Relaxed structures from a DFT study of the 180° domain wall on (100) in tetragonal Pb0.833Sr0.167TiO3

They can include metastable forms and reference structures, such as a clean host or a free molecule. Learned potentials proposed many of the starting structures, and made any amorphous part.

The alloy with the wall at one place (O108Pb30Sr6Ti36), relaxed in r2SCAN+rVV10:
180
Lattice="8.2079 0 -0.0002 0 7.779 0 -0.0007 0.0001 34.9935" pbc="T T T"
Pb 3.999 0.023 0.05
O 2.005 1.929 0.002
O 6.13 2.067 0.013
Sr 8.198 3.909 0.018
O 6.13 5.745 0.013
O 2.005 5.882 0.002
O 2.148 0.018 1.94
O 6.213 0.018 1.912
O 0.062 1.981 1.922
O 4.172 2.013 1.946
Ti 5.994 1.96 1.928
O 2.091 3.907 1.907
O 0.062 5.834 1.923
O 4.172 5.801 1.946
Ti 5.994 5.858 1.928
Ti 1.883 1.989 1.97
O 6.223 3.907 2.036
Ti 1.882 5.828 1.97
Pb 3.745 0.018 3.897
Pb 7.868 0.019 3.893
O 6.245 1.95 3.896
O 2.164 1.971 3.886
Sr 3.927 3.908 3.884
Pb 7.899 3.908 3.894
O 2.164 5.843 3.886
O 6.245 5.864 3.896
O 2.169 0.018 5.817
O 0.075 1.962 5.83
Ti 1.869 1.966 5.833
O 4.184 1.955 5.825
Ti 5.969 1.961 5.832
O 2.176 3.907 5.84
O 6.218 3.907 5.787
Ti 1.869 5.849 5.833
O 0.075 5.853 5.83
O 4.184 5.86 5.825
Ti 5.969 5.854 5.832
O 6.234 0.018 5.873
Sr 3.914 0.018 7.768
Pb 7.906 0.018 7.778
O 2.169 1.963 7.774
O 6.237 1.95 7.772
Pb 3.749 3.908 7.775
Pb 7.872 3.908 7.791
O 2.169 5.851 7.774
O 6.237 5.864 7.772
O 2.147 0.018 9.73
O 6.257 0.018 9.681
Ti 1.863 1.948 9.694
O 4.185 1.906 9.692
O 0.078 1.974 9.692
Ti 5.963 1.963 9.73
O 2.19 3.907 9.722
O 6.252 3.907 9.717
O 0.078 5.84 9.692
Ti 1.863 5.868 9.694
O 4.185 5.909 9.692
Ti 5.963 5.853 9.73
Pb 3.754 0.019 11.665
Pb 7.863 0.019 11.675
O 2.167 1.965 11.667
O 6.275 1.957 11.661
Pb 3.741 3.908 11.665
Pb 7.851 3.909 11.671
O 2.166 5.848 11.667
O 6.275 5.857 11.661
O 2.149 0.018 13.629
O 6.256 0.018 13.605
O 0.077 1.908 13.643
Ti 5.965 1.948 13.636
Ti 1.856 1.964 13.606
O 4.182 1.968 13.629
O 2.142 3.907 13.618
O 6.296 3.907 13.601
O 4.181 5.846 13.629
O 0.077 5.906 13.644
Ti 1.857 5.853 13.606
Ti 5.965 5.869 13.636
Pb 3.781 0.022 15.56
Sr 8.028 0.02 15.575
O 2.132 1.929 15.551
O 6.262 1.969 15.556
Pb 3.756 3.912 15.556
Pb 7.854 3.912 15.562
O 6.263 5.843 15.557
O 2.133 5.883 15.551
O 2.096 0.017 17.47
O 6.188 0.017 17.516
O 0.061 1.914 17.503
Ti 1.884 1.971 17.517
O 4.16 1.999 17.521
Ti 5.979 1.96 17.489
O 2.115 3.906 17.487
O 6.245 3.906 17.515
O 4.159 5.815 17.52
O 0.062 5.896 17.501
Ti 1.886 5.857 17.518
Ti 5.977 5.867 17.491
O 2.021 1.984 19.437
O 6.078 1.98 19.447
Sr 4.086 3.913 19.432
Pb 8.181 3.93 19.43
O 2.018 5.819 19.437
O 6.082 5.823 19.446
Pb 0.026 0.037 19.461
Pb 4.185 0.033 19.472
O 3.974 1.98 21.343
O 8.077 1.967 21.333
O 3.975 5.834 21.345
O 8.076 5.844 21.334
O 1.903 0.017 21.372
O 5.988 0.017 21.366
Ti 2.169 1.969 21.376
Ti 6.267 1.98 21.365
O 1.925 3.907 21.378
O 5.994 3.907 21.392
Ti 6.266 5.847 21.364
Ti 2.171 5.855 21.375
Pb 0.296 0.02 23.335
Pb 4.395 0.02 23.336
O 5.985 1.949 23.333
O 1.868 1.965 23.327
Pb 0.312 3.911 23.332
Pb 4.382 3.91 23.338
O 1.867 5.848 23.327
O 5.984 5.864 23.333
O 1.894 0.018 25.262
O 5.992 0.018 25.306
Ti 2.183 1.949 25.296
O 8.067 1.907 25.312
O 3.966 1.972 25.278
Ti 6.29 1.965 25.27
O 1.854 3.907 25.268
O 6.004 3.907 25.277
O 3.966 5.843 25.278
Ti 2.183 5.868 25.296
Ti 6.289 5.851 25.27
O 8.067 5.907 25.312
Sr 0.129 0.018 27.223
Pb 4.359 0.019 27.226
O 6.002 1.942 27.22
O 1.892 1.967 27.22
Pb 0.294 3.908 27.225
Pb 4.388 3.908 27.226
O 1.892 5.847 27.22
O 6.002 5.872 27.22
O 5.995 0.018 29.126
O 8.068 1.907 29.125
O 8.068 5.907 29.125
O 1.898 0.018 29.182
Ti 2.186 1.95 29.153
O 3.969 1.97 29.166
Ti 6.291 1.961 29.173
O 1.855 3.907 29.163
O 6.007 3.907 29.171
O 3.969 5.845 29.166
Ti 2.186 5.866 29.153
Ti 6.291 5.855 29.173
Pb 0.301 0.019 31.108
Pb 4.392 0.019 31.129
O 5.996 1.934 31.11
O 1.865 1.977 31.111
Pb 0.301 3.908 31.108
Pb 4.402 3.909 31.119
O 1.865 5.837 31.111
O 5.996 5.88 31.11
O 1.906 0.018 33.044
O 6.023 3.907 33.016
O 6.025 0.018 33.101
Ti 2.166 1.976 33.071
O 3.978 1.966 33.082
Ti 6.281 1.958 33.078
O 8.085 1.981 33.117
O 1.891 3.907 33.081
Ti 2.166 5.842 33.071
O 3.978 5.848 33.082
O 8.085 5.834 33.117
Ti 6.281 5.86 33.079
Pb 0.083 0.021 34.986
Pb 4.14 3.912 34.978

The alloy with the wall at one place (O108Pb30Sr6Ti36), relaxed in r2SCAN+rVV10:
180
Lattice="8.2079 0 0.0002 0 7.779 0 0.001 0.0001 34.9937" pbc="T T T"
Pb 3.955 0.021 0.026
Pb 8.124 0.022 0.016
O 2.073 1.977 0.005
Pb 8.158 3.912 -0.003
O 2.072 5.833 0.005
O 2.162 0.017 1.927
O 6.246 0.017 1.926
O 0.073 1.969 1.891
Ti 1.883 1.975 1.922
O 4.175 1.982 1.903
Ti 5.979 1.964 1.934
O 2.156 3.906 1.948
O 6.229 3.906 1.941
O 0.073 5.844 1.891
Ti 1.883 5.841 1.922
O 4.175 5.831 1.903
Ti 5.978 5.852 1.933
Pb 3.753 0.018 3.894
Pb 7.853 0.018 3.893
O 2.164 1.95 3.892
O 6.282 1.962 3.885
Pb 3.767 3.908 3.896
Pb 7.837 3.908 3.89
O 6.282 5.85 3.885
O 2.165 5.863 3.892
O 6.255 0.017 5.821
Ti 1.859 1.964 5.829
O 4.183 1.971 5.836
O 2.145 3.907 5.837
O 6.295 3.906 5.825
Ti 1.86 5.85 5.829
O 4.183 5.842 5.837
O 2.158 0.017 5.864
O 0.082 1.906 5.871
Ti 5.967 1.948 5.854
O 0.082 5.907 5.87
Ti 5.967 5.867 5.854
Pb 3.79 0.019 7.784
Sr 8.021 0.018 7.781
O 2.147 1.94 7.779
O 6.257 1.967 7.779
Pb 3.762 3.909 7.784
Pb 7.856 3.908 7.783
O 6.258 5.845 7.779
O 2.146 5.872 7.779
O 2.154 0.017 9.684
O 6.252 0.017 9.74
O 0.081 1.907 9.683
Ti 1.859 1.962 9.732
O 4.18 1.968 9.725
Ti 5.963 1.951 9.711
O 2.142 3.906 9.729
O 6.294 3.906 9.722
O 4.18 5.843 9.724
O 0.081 5.906 9.684
Ti 1.859 5.856 9.732
Ti 5.964 5.866 9.712
Pb 3.757 0.024 11.686
Pb 7.848 0.023 11.667
O 2.152 1.93 11.668
O 6.284 1.974 11.67
Pb 3.747 3.917 11.677
Pb 7.848 3.914 11.667
O 6.284 5.835 11.669
O 2.154 5.877 11.668
O 6.244 0.016 13.604
Ti 1.87 1.968 13.636
O 4.17 1.96 13.641
Ti 5.982 1.984 13.627
O 2.124 3.904 13.573
O 6.257 3.905 13.639
O 4.171 5.845 13.64
Ti 1.867 5.867 13.638
Ti 5.984 5.851 13.631
O 2.125 0.015 13.661
O 0.064 1.98 13.678
O 0.064 5.832 13.674
Pb 8.069 0.043 15.541
Pb 4.022 3.944 15.544
Pb 4.143 0.053 15.596
O 6.146 1.922 15.553
O 2.02 2.056 15.565
Sr 8.163 3.917 15.571
O 2.022 5.738 15.564
O 6.143 5.871 15.554
O 1.941 0.016 17.465
O 6.003 0.015 17.493
Ti 2.157 1.97 17.479
O 3.98 2.012 17.498
Ti 6.268 1.995 17.524
O 8.089 1.978 17.472
O 6.06 3.906 17.458
O 3.977 5.794 17.497
Ti 6.271 5.837 17.52
O 8.09 5.834 17.476
Ti 2.156 5.867 17.48
O 1.925 3.904 17.588
Pb 0.284 0.023 19.445
Pb 4.405 0.02 19.447
O 1.906 1.948 19.448
O 5.987 1.97 19.438
Pb 0.252 3.913 19.447
Sr 4.225 3.911 19.437
O 5.987 5.841 19.438
O 1.906 5.861 19.448
O 1.932 3.907 21.339
O 1.918 0.017 21.425
O 5.981 0.017 21.369
Ti 2.182 1.961 21.384
O 3.967 1.956 21.376
Ti 6.282 1.965 21.386
O 8.076 1.96 21.382
O 5.976 3.907 21.392
Ti 6.282 5.85 21.383
Ti 2.182 5.854 21.384
O 3.966 5.859 21.378
O 8.076 5.853 21.382
Pb 0.245 0.018 23.33
Sr 4.236 0.018 23.32
O 1.914 1.95 23.324
O 5.982 1.962 23.326
Pb 0.278 3.908 23.343
Pb 4.402 3.908 23.326
O 1.914 5.863 23.324
O 5.982 5.851 23.326
O 1.894 0.017 25.232
O 3.966 1.905 25.244
Ti 6.287 1.948 25.246
O 8.072 1.974 25.244
O 8.072 5.839 25.244
O 3.966 5.909 25.243
Ti 6.287 5.867 25.245
O 6.004 0.017 25.284
Ti 2.188 1.962 25.282
O 1.899 3.907 25.27
O 5.96 3.907 25.273
Ti 2.188 5.852 25.282
Pb 0.288 0.018 27.227
Pb 4.397 0.018 27.216
O 1.875 1.956 27.212
O 5.984 1.967 27.219
Pb 0.299 3.907 27.223
Pb 4.409 3.908 27.217
O 5.984 5.846 27.219
O 1.876 5.858 27.212
O 1.897 0.017 29.158
O 6.001 0.017 29.177
Ti 2.186 1.947 29.187
O 8.073 1.907 29.196
O 3.969 1.969 29.181
Ti 6.295 1.962 29.158
O 1.854 3.907 29.152
O 6.01 3.907 29.174
O 3.969 5.845 29.182
Ti 2.186 5.868 29.187
Ti 6.295 5.852 29.157
O 8.074 5.907 29.196
Sr 0.124 0.018 31.126
Pb 4.368 0.018 31.111
O 6.019 1.924 31.104
O 1.888 1.972 31.108
Pb 0.297 3.908 31.114
Pb 4.394 3.908 31.108
O 1.888 5.841 31.108
O 6.019 5.888 31.103
O 6.053 0.017 33.03
Ti 2.171 1.957 33.042
O 6.037 3.907 33.033
Ti 2.172 5.86 33.042
O 1.965 0.017 33.066
O 8.089 1.913 33.054
O 3.991 1.999 33.073
Ti 6.266 1.965 33.068
O 1.908 3.906 33.069
O 3.991 5.814 33.072
Ti 6.266 5.853 33.068
O 8.089 5.9 33.053
O 6.134 1.997 34.989
Sr 4.063 3.908 34.982
O 6.134 5.813 34.989

The alloy with the wall at one place (O108Pb30Sr6Ti36), relaxed in r2SCAN+rVV10:
180
Lattice="8.2079 0 0 0 7.779 0 0.0018 0.0002 34.9937" pbc="T T T"
Pb 3.958 0.029 0.038
Pb 8.114 0.033 0.026
O 2.071 1.978 0.007
O 6.131 1.974 -0.003
O 2.067 5.814 0.006
O 6.133 5.818 -0.003
O 2.162 0.012 1.92
O 6.247 0.012 1.934
O 0.071 1.96 1.895
Ti 1.881 1.975 1.926
O 4.174 1.974 1.901
Ti 5.98 1.966 1.937
O 6.223 3.901 1.936
O 0.072 5.839 1.895
Ti 1.881 5.842 1.925
O 4.175 5.829 1.903
Ti 5.978 5.85 1.934
O 2.155 3.901 1.955
Pb 3.752 0.019 3.898
Pb 7.851 0.019 3.895
O 2.164 1.938 3.892
O 6.28 1.96 3.887
Pb 3.764 3.909 3.898
Pb 7.834 3.906 3.892
O 6.28 5.84 3.888
O 2.164 5.861 3.893
O 6.255 0.011 5.819
Ti 1.857 1.968 5.832
O 4.181 1.96 5.841
O 2.146 3.901 5.828
O 6.292 3.901 5.83
O 4.181 5.836 5.842
Ti 1.858 5.853 5.834
O 2.154 0.012 5.87
O 0.079 1.905 5.872
Ti 5.966 1.947 5.861
O 0.078 5.9 5.881
Ti 5.965 5.87 5.854
Sr 8.029 0.031 7.793
Pb 3.785 0.052 7.789
O 2.141 1.933 7.777
O 6.25 1.946 7.779
Pb 3.76 3.944 7.784
Pb 7.854 3.931 7.782
O 2.145 5.844 7.775
O 6.253 5.835 7.781
O 2.084 0.003 9.655
O 6.205 0.002 9.731
O 0.058 1.898 9.711
Ti 1.874 2.012 9.737
Ti 5.987 2.001 9.715
O 2.107 3.893 9.722
O 6.251 3.887 9.713
O 0.053 5.873 9.703
Ti 1.877 5.898 9.744
Ti 5.988 5.927 9.716
O 4.16 1.944 9.758
O 4.158 5.82 9.758
Pb 8.122 4.073 11.648
Pb 0.021 0.183 11.699
Pb 4.085 0.2 11.697
O 1.988 1.858 11.666
O 6.142 1.924 11.675
Pb 4.075 4.09 11.656
O 1.987 5.818 11.664
O 6.144 5.753 11.672
O 6.023 0.006 13.612
O 3.979 1.937 13.571
Ti 2.151 2.04 13.624
Ti 6.261 2.008 13.604
O 8.084 1.98 13.64
O 1.925 3.892 13.598
O 3.977 5.832 13.57
O 8.08 5.792 13.633
Ti 2.152 5.892 13.626
Ti 6.264 5.9 13.611
O 1.885 7.776 13.631
O 6.057 3.895 13.674
Pb 0.282 0.044 15.566
Pb 4.404 0.05 15.567
O 1.892 1.958 15.559
O 5.987 1.951 15.558
Sr 0.106 3.921 15.559
Pb 4.361 3.938 15.561
O 1.897 5.824 15.56
O 5.989 5.832 15.556
O 6.02 3.903 17.447
O 1.878 0.013 17.504
O 5.977 0.013 17.493
Ti 2.178 1.979 17.48
O 3.964 2.011 17.529
Ti 6.28 1.976 17.526
O 8.069 1.997 17.461
O 1.901 3.901 17.547
Ti 2.177 5.838 17.474
O 3.964 5.79 17.529
Ti 6.281 5.844 17.529
O 8.068 5.809 17.47
Pb 0.296 0.014 19.442
O 1.89 1.97 19.444
O 5.993 1.966 19.437
Pb 0.246 3.908 19.449
Sr 4.232 3.905 19.446
O 1.89 5.832 19.445
O 5.992 5.838 19.437
Pb 4.395 0.016 19.452
O 1.914 0.013 21.4
O 5.976 0.013 21.372
Ti 2.177 1.959 21.384
O 3.962 1.952 21.37
Ti 6.282 1.96 21.388
O 8.074 1.96 21.395
O 1.927 3.902 21.357
O 5.973 3.903 21.393
Ti 2.177 5.847 21.384
Ti 6.281 5.847 21.389
O 8.073 5.845 21.394
O 3.962 5.853 21.371
Pb 0.243 0.013 23.333
Sr 4.231 0.014 23.322
O 1.92 1.93 23.324
O 5.975 1.96 23.327
Pb 0.274 3.903 23.344
Pb 4.399 3.903 23.329
O 5.975 5.846 23.327
O 1.919 5.875 23.324
O 1.891 0.013 25.243
O 3.964 1.9 25.248
Ti 6.286 1.942 25.247
O 8.071 1.97 25.24
O 8.071 5.835 25.241
O 3.965 5.905 25.248
Ti 6.286 5.863 25.248
O 6.003 0.013 25.281
Ti 2.187 1.957 25.284
O 1.899 3.902 25.261
O 5.959 3.903 25.275
Ti 2.187 5.848 25.284
Pb 0.287 0.013 27.229
Pb 4.396 0.014 27.219
O 1.873 1.957 27.213
O 5.985 1.959 27.22
Pb 0.299 3.903 27.226
Pb 4.409 3.903 27.22
O 1.873 5.848 27.213
O 5.985 5.846 27.22
O 1.894 0.013 29.154
O 6.002 0.013 29.186
Ti 2.185 1.943 29.19
O 8.073 1.905 29.198
O 3.969 1.963 29.181
Ti 6.294 1.959 29.16
O 1.855 3.902 29.156
O 6.008 3.902 29.168
O 3.969 5.842 29.181
Ti 6.294 5.848 29.16
Ti 2.186 5.864 29.19
O 8.073 5.9 29.199
Sr 0.122 0.014 31.13
Pb 4.37 0.017 31.116
O 6.018 1.928 31.105
O 1.889 1.962 31.109
Pb 0.297 3.907 31.116
Pb 4.394 3.906 31.11
O 1.888 5.84 31.109
O 6.017 5.874 31.104
O 6.059 0.012 33.018
Ti 2.172 1.954 33.043
O 6.034 3.901 33.044
Ti 2.174 5.863 33.045
O 1.964 0.012 33.071
O 8.09 1.912 33.055
O 3.991 1.993 33.075
Ti 6.267 1.965 33.071
O 1.907 3.901 33.066
O 3.992 5.811 33.073
Ti 6.265 5.852 33.071
O 8.089 5.888 33.054
Sr 4.064 3.908 34.985
Pb 8.182 3.927 34.977

The alloy with the wall at one place (O108Pb30Sr6Ti36), relaxed in r2SCAN+rVV10:
180
Lattice="8.2079 0 0 0 7.779 0 0.0018 0.0002 34.9937" pbc="T T T"
Pb 3.959 0.026 0.031
Pb 8.13 0.027 0.017
O 2.076 1.975 0.006
O 2.073 5.832 0.006
O 2.164 0.017 1.929
O 6.249 0.017 1.925
O 0.075 1.968 1.891
Ti 1.885 1.977 1.923
O 4.178 1.981 1.903
Ti 5.983 1.965 1.934
O 2.159 3.906 1.946
O 6.231 3.906 1.942
O 0.076 5.844 1.892
Ti 1.886 5.842 1.922
O 4.178 5.832 1.903
Ti 5.982 5.853 1.934
Pb 3.756 0.019 3.896
Pb 7.856 0.018 3.894
O 2.167 1.954 3.892
O 6.285 1.961 3.886
Pb 3.771 3.908 3.897
Pb 7.84 3.908 3.891
O 2.167 5.859 3.892
O 6.286 5.852 3.886
O 6.259 0.017 5.824
Ti 1.863 1.964 5.828
O 4.186 1.97 5.835
O 2.148 3.907 5.843
O 6.298 3.907 5.822
O 4.186 5.843 5.835
Ti 1.863 5.85 5.828
O 2.162 0.017 5.857
O 0.085 1.906 5.872
Ti 5.97 1.948 5.854
O 0.086 5.907 5.872
Ti 5.969 5.867 5.854
Pb 3.794 0.018 7.785
Sr 8.024 0.018 7.78
O 2.152 1.93 7.779
O 6.258 1.972 7.779
Pb 3.768 3.908 7.786
Pb 7.859 3.908 7.784
O 6.258 5.841 7.778
O 2.152 5.884 7.779
O 2.158 0.017 9.702
O 6.256 0.017 9.733
O 0.084 1.91 9.675
Ti 5.97 1.949 9.712
Ti 1.86 1.963 9.729
O 4.185 1.971 9.728
O 2.15 3.907 9.71
O 6.292 3.906 9.73
O 4.185 5.842 9.728
O 0.084 5.903 9.675
Ti 1.86 5.852 9.729
Ti 5.97 5.866 9.713
Pb 3.771 0.02 11.678
Pb 7.844 0.019 11.674
O 2.153 1.962 11.669
O 6.292 1.96 11.671
Pb 3.771 3.909 11.67
Pb 7.844 3.909 11.673
O 2.153 5.85 11.669
O 6.292 5.851 11.671
O 2.15 0.017 13.622
O 6.294 0.017 13.613
Ti 1.857 1.964 13.62
O 4.184 1.952 13.611
Ti 5.968 1.979 13.633
O 2.154 3.907 13.635
O 6.256 3.906 13.607
Ti 5.968 5.838 13.635
Ti 1.857 5.853 13.62
O 4.184 5.861 13.611
O 0.081 2.013 13.67
O 0.081 5.8 13.669
Pb 3.745 0.021 15.56
Pb 7.854 0.021 15.557
O 2.15 1.984 15.556
O 6.257 1.952 15.563
Pb 3.78 3.911 15.565
Sr 8.027 3.91 15.575
O 2.15 5.827 15.556
O 6.256 5.858 15.563
O 2.128 0.016 17.492
O 6.269 0.016 17.528
O 0.069 2.015 17.504
Ti 1.882 1.971 17.535
O 4.168 1.979 17.545
Ti 5.977 1.987 17.493
O 2.133 3.906 17.458
O 6.209 3.906 17.525
O 0.071 5.795 17.504
O 4.167 5.833 17.544
Ti 5.975 5.837 17.494
Ti 1.883 5.856 17.535
Pb 4.043 0.036 19.443
Pb 8.003 0.036 19.417
O 2.07 1.991 19.439
O 6.146 1.967 19.442
O 2.065 5.812 19.439
O 6.151 5.832 19.442
Sr 4.075 3.914 19.457
Pb 8.084 3.931 19.452
O 1.973 0.017 21.411
O 6.048 0.016 21.364
O 3.988 1.932 21.366
Ti 2.164 1.969 21.369
Ti 6.263 1.966 21.403
O 8.091 1.973 21.376
O 1.972 3.906 21.403
O 5.986 3.905 21.36
O 8.09 5.836 21.378
Ti 2.167 5.855 21.367
O 3.989 5.88 21.368
Ti 6.261 5.866 21.403
Pb 0.265 0.021 23.322
Sr 4.218 0.019 23.314
O 1.923 1.927 23.331
O 5.982 1.968 23.326
Pb 0.298 3.914 23.331
Pb 4.387 3.909 23.337
O 5.982 5.844 23.326
O 1.922 5.884 23.331
O 3.969 1.91 25.243
O 8.075 1.97 25.245
O 8.075 5.843 25.245
O 3.969 5.904 25.243
O 1.898 0.017 25.253
O 6.003 0.018 25.278
Ti 6.292 1.947 25.253
Ti 2.19 1.962 25.281
O 1.905 3.907 25.262
O 5.96 3.907 25.275
Ti 2.19 5.854 25.281
Ti 6.291 5.868 25.253
Pb 0.292 0.019 27.228
Pb 4.398 0.019 27.216
O 1.877 1.963 27.216
O 5.987 1.964 27.219
Pb 0.304 3.908 27.226
Pb 4.41 3.908 27.218
O 1.877 5.85 27.216
O 5.987 5.849 27.219
O 1.899 0.017 29.156
O 6.003 0.017 29.179
Ti 2.189 1.948 29.188
O 8.076 1.908 29.198
O 3.972 1.968 29.182
Ti 6.297 1.963 29.161
O 1.856 3.907 29.157
O 6.013 3.907 29.172
O 3.972 5.845 29.182
Ti 2.189 5.868 29.187
Ti 6.296 5.853 29.161
O 8.075 5.905 29.198
Sr 0.126 0.019 31.127
Pb 4.371 0.021 31.113
O 6.022 1.925 31.104
O 1.891 1.969 31.109
Pb 0.299 3.91 31.116
Pb 4.396 3.91 31.11
O 1.891 5.843 31.109
O 6.021 5.887 31.104
O 6.056 0.017 33.029
Ti 2.174 1.958 33.041
O 6.04 3.906 33.033
Ti 2.175 5.863 33.042
O 1.968 0.017 33.067
O 8.092 1.912 33.055
O 3.994 2 33.073
Ti 6.269 1.967 33.07
O 1.91 3.906 33.07
O 3.995 5.814 33.072
Ti 6.268 5.855 33.071
O 8.091 5.899 33.054
O 6.135 1.996 34.99
Sr 4.067 3.91 34.983
Pb 8.167 3.918 34.99
O 6.137 5.812 34.99

The alloy with the wall at one place (O108Pb30Sr6Ti36), relaxed in r2SCAN+rVV10:
180
Lattice="8.2079 0 0 0 7.779 0 0.0018 0.0002 34.9937" pbc="T T T"
Pb 3.966 0.025 0.033
Pb 8.128 0.028 0.025
O 2.079 1.985 0.004
O 2.076 5.823 0.003
O 2.168 0.017 1.92
O 6.256 0.017 1.928
O 0.081 1.969 1.889
Ti 1.891 1.977 1.923
O 4.183 1.98 1.899
Ti 5.988 1.966 1.935
O 2.164 3.907 1.949
O 6.234 3.907 1.931
O 0.081 5.844 1.89
Ti 1.892 5.842 1.922
O 4.183 5.834 1.9
Ti 5.987 5.853 1.934
Pb 3.762 0.019 3.898
Pb 7.861 0.019 3.895
O 2.172 1.951 3.889
O 6.29 1.965 3.883
Pb 3.775 3.909 3.899
Pb 7.846 3.909 3.892
O 6.29 5.848 3.883
O 2.172 5.862 3.889
O 6.263 0.018 5.818
Ti 1.868 1.964 5.829
O 4.191 1.971 5.832
O 2.152 3.907 5.839
O 6.303 3.907 5.82
O 4.19 5.843 5.832
Ti 1.868 5.851 5.829
O 2.167 0.018 5.855
O 0.09 1.906 5.87
Ti 5.974 1.949 5.855
O 0.09 5.908 5.87
Ti 5.974 5.866 5.854
Pb 3.798 0.018 7.787
Sr 8.028 0.018 7.78
O 2.157 1.93 7.776
O 6.262 1.972 7.776
Pb 3.772 3.908 7.789
Pb 7.864 3.908 7.786
O 6.262 5.842 7.776
O 2.157 5.884 7.776
O 2.161 0.018 9.699
O 6.26 0.018 9.729
O 0.088 1.911 9.671
Ti 5.974 1.948 9.713
Ti 1.863 1.963 9.729
O 4.19 1.971 9.727
O 2.154 3.907 9.705
O 6.296 3.907 9.728
O 4.19 5.843 9.727
O 0.088 5.904 9.671
Ti 1.863 5.852 9.729
Ti 5.974 5.867 9.713
Pb 3.775 0.019 11.682
Pb 7.849 0.019 11.677
O 2.153 1.965 11.668
O 6.299 1.958 11.668
Pb 3.775 3.908 11.673
Pb 7.849 3.908 11.675
O 2.153 5.848 11.668
O 6.299 5.855 11.668
O 2.155 0.017 13.617
O 6.294 0.018 13.615
Ti 1.862 1.964 13.621
O 4.187 1.955 13.599
Ti 5.97 1.977 13.632
O 2.156 3.907 13.638
O 6.261 3.907 13.596
Ti 5.97 5.838 13.632
Ti 1.862 5.852 13.621
O 4.187 5.859 13.599
O 0.085 2.013 13.673
O 0.085 5.801 13.673
Pb 3.746 0.018 15.568
Pb 7.863 0.019 15.567
O 2.166 1.978 15.556
O 6.248 1.969 15.562
Pb 3.789 3.909 15.568
Sr 8.023 3.908 15.574
O 2.165 5.835 15.556
O 6.248 5.845 15.561
O 2.163 0.017 17.492
O 6.272 0.018 17.501
O 0.079 2.008 17.465
Ti 1.864 1.977 17.53
O 4.181 2.008 17.546
Ti 5.967 1.975 17.486
O 2.133 3.907 17.45
O 0.078 5.805 17.465
Ti 1.864 5.839 17.53
O 4.181 5.806 17.544
Ti 5.967 5.842 17.485
O 6.235 3.907 17.553
O 2.143 1.976 19.44
O 6.263 1.958 19.442
O 2.143 5.834 19.44
O 6.261 5.853 19.442
Pb 3.763 0.022 19.452
Pb 7.844 0.024 19.453
Sr 3.932 3.91 19.461
Pb 7.883 3.912 19.463
O 6.156 3.906 21.318
O 2.151 0.015 21.377
O 6.192 0.017 21.405
O 0.06 1.957 21.422
Ti 1.89 1.986 21.38
O 4.16 1.968 21.361
Ti 5.98 1.963 21.4
O 2.106 3.905 21.422
Ti 1.889 5.848 21.379
O 4.161 5.845 21.366
O 0.059 5.852 21.421
Ti 5.982 5.864 21.398
Pb 0.089 0.041 23.33
Sr 4.078 0.025 23.31
O 2.029 1.894 23.331
O 6.04 1.979 23.329
O 6.039 5.824 23.33
O 2.03 5.905 23.331
Pb 0.101 3.931 23.365
Pb 4.194 3.922 23.369
O 5.998 0.017 25.248
O 3.978 1.938 25.249
Ti 6.272 1.958 25.25
O 8.078 1.963 25.205
O 1.9 3.906 25.232
O 8.079 5.847 25.205
O 3.979 5.876 25.245
O 1.919 0.017 25.285
Ti 2.18 1.964 25.266
O 5.985 3.906 25.285
Ti 2.179 5.862 25.268
Ti 6.272 5.87 25.251
Pb 0.302 0.023 27.23
Pb 4.398 0.023 27.222
O 5.998 1.947 27.218
O 1.866 1.98 27.215
Pb 0.31 3.91 27.231
Pb 4.408 3.911 27.228
O 1.867 5.831 27.215
O 5.997 5.865 27.217
O 1.902 0.017 29.14
O 6.002 0.018 29.19
O 8.078 1.906 29.202
Ti 2.189 1.95 29.184
O 3.974 1.97 29.168
Ti 6.3 1.963 29.161
O 1.856 3.907 29.164
O 6.016 3.907 29.157
O 3.974 5.844 29.169
Ti 2.189 5.868 29.184
Ti 6.3 5.854 29.161
O 8.078 5.908 29.203
Sr 0.132 0.019 31.129
Pb 4.375 0.021 31.116
O 6.019 1.938 31.102
O 1.899 1.961 31.107
Pb 0.304 3.91 31.12
Pb 4.4 3.911 31.113
O 1.898 5.851 31.107
O 6.018 5.874 31.102
O 6.063 0.017 33.012
O 8.097 1.916 33.049
Ti 2.179 1.957 33.04
O 6.041 3.907 33.041
Ti 2.18 5.865 33.042
O 8.096 5.896 33.048
O 1.971 0.017 33.072
O 3.999 1.999 33.073
Ti 6.274 1.967 33.07
O 1.916 3.906 33.059
O 3.999 5.815 33.072
Ti 6.273 5.854 33.071
O 6.142 1.984 34.987
Sr 4.072 3.91 34.984
Pb 8.18 3.918 34.989
O 6.144 5.825 34.987
